Relaxed crystal structures

CsAgRe2O8 (P-3m1), relaxed in HSE06:
{"group": "P-3m1", "cell": {"a": 6.171, "c": 8.276}, "sites": [["Cs", "1a", 0, 0, 0], ["Ag", "1b", 0, 0, 0.5], ["Re", "2d", "1/3", "2/3", 0.2464], ["O", "2d", "1/3", "2/3", 0.039], ["O", "6i", 0.1807, 0.8193, 0.3126]]}

AgReO4 (I41/a), relaxed in HSE06:
{"group": "I4_1/a", "origin": 2, "cell": {"a": 5.537, "c": 11.658}, "sites": [["Re", "4a", 0, 0.25, 0.125], ["Ag", "4b", 0, 0.25, 0.625], ["O", "16f", 0.1239, 0.0262, 0.2092]]}

Ba5Re3O15Cl (P63cm), relaxed in HSE06:
{"group": "P6_3cm", "cell": {"a": 10.992, "c": 7.857}, "sites": [["Ba", "4b", "1/3", "2/3", 0.96], ["Ba", "6c", 0.2665, 0, 0.1998], ["Re", "6c", 0.6085, 0, 0.2573], ["O", "6c", 0.7026, 0, 0.0815], ["O", "12d", 0.7399, 0.1305, 0.397], ["O", "12d", 0.5535, 0.1295, 0.2174], ["Cl", "2a", 0, 0, -0.1089]]}

NaReO4 (I41/a), relaxed in HSE06:
{"group": "I4_1/a", "origin": 2, "cell": {"a": 5.438, "c": 11.755}, "sites": [["Re", "4a", 0, 0.25, 0.125], ["Na", "4b", 0, 0.25, 0.625], ["O", "16f", 0.1268, 0.0217, 0.2078]]}

BaReO3N (P41), relaxed in HSE06:
{"group": "P4_1", "cell": {"a": 5.617, "c": 13.061}, "sites": [["Re", "4a", 0.7536, 0.7594, 0.125], ["Ba", "4a", 0.7471, 0.739, 0.6269], ["N", "4a", 0.8542, 0.5386, 0.2019], ["O", "4a", 0.6416, 0.9951, 0.2008], ["O", "4a", 0.9981, 0.8596, 0.0513], ["O", "4a", 0.5178, 0.6399, 0.0515]]}

LaReO2N2 (C2/c), relaxed in HSE06:
{"group": "I2/a", "cell": {"a": 5.249, "b": 12.252, "c": 5.396, "beta": 88.97}, "sites": [["Re", "4e", 0.25, 0.1176, 0], ["La", "4e", 0.25, 0.6257, 0], ["N", "8f", 0.0104, 0.1991, 0.121], ["O", "8f", 0.3936, 0.0423, 0.2556]]}

La2ReO5N (Pc), relaxed in r2SCAN:
{"group": "Pa", "cell": {"a": 5.832, "b": 5.853, "c": 8.498, "beta": 109.87}, "sites": [["La", "2a", 0.0755, 0.749, 0.151], ["La", "2a", 0.4234, 0.7513, 0.8443], ["Re", "2a", 0.7487, 0.7634, 0.4963], ["O", "2a", 0.2521, 0.0066, 0.0012], ["O", "2a", 0.2495, 0.5061, -0.0055], ["O", "2a", -0.0089, 0.914, 0.6501], ["N", "2a", 0.6431, 0.5892, 0.6166], ["O", "2a", 0.5015, 0.9326, 0.3641], ["O", "2a", 0.8203, 0.5978, 0.3435]]}

BaReO3N (Pnma), relaxed in HSE06:
{"group": "Pnma", "cell": {"a": 9.023, "b": 6.047, "c": 7.699}, "sites": [["Ba", "4c", 0.1792, 0.25, 0.1752], ["Re", "4c", 0.0537, 0.25, 0.6876], ["N", "4c", 0.8829, 0.25, 0.5969], ["O", "4c", 0.1895, 0.25, 0.5246], ["O", "8d", 0.0698, 1.0074, 0.8154]]}

BaMoO4 (Pnma), no spin, relaxed in HSE06:
{"group": "Pnma", "cell": {"a": 8.994, "b": 6.089, "c": 7.654}, "sites": [["Ba", "4c", 0.1808, 0.25, 0.1657], ["Mo", "4c", 0.0536, 0.25, 0.6822], ["O", "4c", 0.8758, 0.25, 0.5902], ["O", "4c", 0.1901, 0.25, 0.5205], ["O", "8d", 0.0723, 1.0113, 0.8106]]}

SrReO3N (P41), relaxed in HSE06:
{"group": "P4_1", "cell": {"a": 5.434, "c": 12.298}, "sites": [["Re", "4a", 0.7543, 0.7617, 0.125], ["Sr", "4a", 0.7453, 0.7402, 0.6276], ["N", "4a", 0.8696, 0.5382, 0.2061], ["O", "4a", 0.6251, -0.0012, 0.2057], ["O", "4a", 0.0039, 0.878, 0.0478], ["O", "4a", 0.5143, 0.6254, 0.0487]]}

TlReO4 (I41/a), no spin, relaxed in HSE06:
{"group": "I4_1/a", "origin": 2, "cell": {"a": 5.958, "c": 13.178}, "sites": [["Re", "4a", 0, 0.25, 0.125], ["Tl", "4b", 0, 0.25, 0.625], ["O", "16f", 0.1121, 0.0409, 0.1995]]}

BaReO3N (P-1), relaxed in HSE06:
{"group": "P-1", "cell": {"a": 5.647, "b": 5.59, "c": 7.642, "alpha": 68.13, "beta": 68.96, "gamma": 90.13}, "sites": [["Re", "2i", 0.8761, 0.1326, 0.2416], ["Ba", "2i", 0.3773, 0.6296, 0.2512], ["N", "2i", 0.906, 0.8314, 0.3896], ["O", "2i", 0.6929, 0.2865, 0.3978], ["O", "2i", 0.1875, 0.3175, 0.0913], ["O", "2i", 0.709, 0.0893, 0.096]]}

BaReO3N (P21/c), relaxed in HSE06:
{"group": "P2_1/n", "cell": {"a": 7.687, "b": 7.886, "c": 7.409, "beta": 102.78}, "sites": [["Ba", "4e", 0.2785, 0.1467, 0.0836], ["Re", "4e", 0.3136, 0.1554, 0.6106], ["O", "4e", 0.2664, 0.9931, 0.4418], ["O", "4e", 0.3885, 0.335, 0.5058], ["O", "4e", 0.4711, 0.0978, 0.8129], ["N", "4e", 0.1285, 0.2068, 0.686]]}

BaReO3N (P41), relaxed in HSE06:
{"group": "P4_1", "cell": {"a": 8.094, "c": 7.115}, "sites": [["Re", "4a", 0.7487, 0.7565, 0.125], ["Ba", "4a", 0.7484, 0.7515, 0.6221], ["N", "4a", 0.751, 0.5859, 0.2627], ["O", "4a", 0.7503, 0.924, 0.2847], ["O", "4a", 0.9221, 0.7545, 0.9742], ["O", "4a", 0.5751, 0.7528, 0.9745]]}
